Relaxed structures from a DFT study of O on Se's site next to interstitial H in WSe2 (P63/mmc); 2H polytype, at the measured lattice

They can include metastable forms, forms that only their symmetry keeps from distorting, and reference structures, such as a clean host or a free molecule. Many lattices were held, and may come from another functional. Learned potentials proposed many of the starting structures, and made any amorphous part.

A supercell with the defect (1 H, 1 O, 79 Se and 40 W atoms, charge -1), relaxed in r2SCAN:
121
Lattice="6.564 -11.3692 0 3.282 0 12.96 -11.487 -8.5269 0" pbc="T T T"
Se -3.283 -18.95 1.567
Se -4.925 -16.105 1.563
Se -1.645 -16.108 1.565
Se -6.56 -13.261 1.567
Se -3.29 -13.26 1.564
Se -0.003 -13.261 1.563
Se 3.283 -13.264 1.568
Se -8.204 -10.423 1.568
Se -4.928 -10.43 1.565
Se -1.645 -10.424 1.562
Se 1.64 -10.422 1.565
Se 4.924 -10.424 1.569
Se -6.565 -7.583 1.567
Se -3.282 -7.581 1.565
Se -0.001 -7.58 1.567
Se 3.282 -7.582 1.569
Se -4.924 -4.739 1.564
Se -1.642 -4.739 1.569
Se 1.643 -4.738 1.571
Se -0.002 -1.898 1.569
W -4.923 -18 3.237
W -1.639 -18.001 3.235
W -6.563 -15.158 3.237
W -3.287 -15.158 3.234
W -0.003 -15.158 3.23
W -8.202 -12.315 3.24
W -4.923 -12.316 3.243
W -1.645 -12.315 3.236
W 1.639 -12.317 3.233
W 4.923 -12.317 3.24
W -9.848 -9.475 3.237
W -6.566 -9.476 3.239
W -3.287 -9.476 3.233
W -0.002 -9.476 3.233
W 3.281 -9.477 3.237
W -4.923 -6.633 3.235
W -1.642 -6.634 3.238
W 1.64 -6.633 3.239
W -3.285 -3.791 3.236
W 0 -3.791 3.238
Se -3.281 -18.947 4.907
Se -4.924 -16.106 4.906
Se -1.642 -16.104 4.906
Se -6.563 -13.264 4.912
Se -3.283 -13.266 4.906
Se 0 -13.265 4.9
Se 3.278 -13.265 4.906
Se -8.208 -10.421 4.909
Se -4.924 -10.419 4.913
Se -1.644 -10.418 4.902
Se 1.637 -10.424 4.907
Se 4.924 -10.421 4.908
Se -6.563 -7.579 4.907
Se -3.284 -7.581 4.905
Se -0.001 -7.584 4.906
Se 3.281 -7.58 4.908
Se -4.928 -4.737 4.904
Se -1.644 -4.738 4.908
Se 1.642 -4.738 4.909
Se -0.001 -1.895 4.909
Se -1.637 -12.315 7.814
Se -1.63 -17.99 8.054
Se 3.293 -15.161 8.067
Se -3.289 -15.119 8.07
Se 0.019 -15.121 8.073
Se -4.889 -12.348 8.071
Se 1.612 -12.347 8.073
Se 4.915 -12.317 8.07
Se -6.55 -9.476 8.056
Se -3.239 -9.478 8.075
Se -0.038 -9.486 8.074
Se 3.272 -9.484 8.06
Se 6.568 -9.468 8.064
Se -4.914 -6.628 8.059
Se -1.64 -6.626 8.07
Se 1.631 -6.64 8.071
Se 4.914 -6.638 8.065
Se 0.01 -3.788 8.078
Se 3.295 -3.794 8.065
Se 1.646 -0.945 8.07
W -1.635 -16.089 9.714
W 1.667 -16.109 9.738
W 3.285 -13.282 9.739
W -3.103 -13.165 9.674
W -0.174 -13.165 9.676
W -1.639 -10.624 9.677
W -4.903 -10.43 9.715
W 1.625 -10.433 9.721
W 4.922 -10.419 9.735
W 8.217 -10.409 9.73
W -6.555 -7.575 9.729
W -3.274 -7.557 9.739
W -0.017 -7.572 9.74
W 3.275 -7.59 9.735
W 6.548 -7.574 9.732
W 4.923 -4.757 9.734
W -1.637 -4.736 9.745
W 1.656 -4.742 9.741
W -0.002 -1.886 9.74
W 3.298 -1.895 9.731
O -1.642 -12.316 11.093
Se -1.631 -17.975 11.393
Se 3.286 -15.158 11.416
Se -3.247 -15.083 11.367
Se -0.026 -15.086 11.37
Se -4.836 -12.328 11.37
Se 1.558 -12.331 11.372
Se 4.913 -12.31 11.408
Se -6.535 -9.479 11.39
Se -3.23 -9.534 11.371
Se -0.052 -9.543 11.375
Se 3.261 -9.489 11.399
Se 6.574 -9.464 11.401
Se -4.926 -6.634 11.413
Se -1.641 -6.632 11.418
Se 1.637 -6.646 11.407
Se 4.92 -6.638 11.407
Se 0.013 -3.784 11.408
Se 3.303 -3.786 11.408
Se 1.655 -0.938 11.397
H -1.649 -12.315 12.091
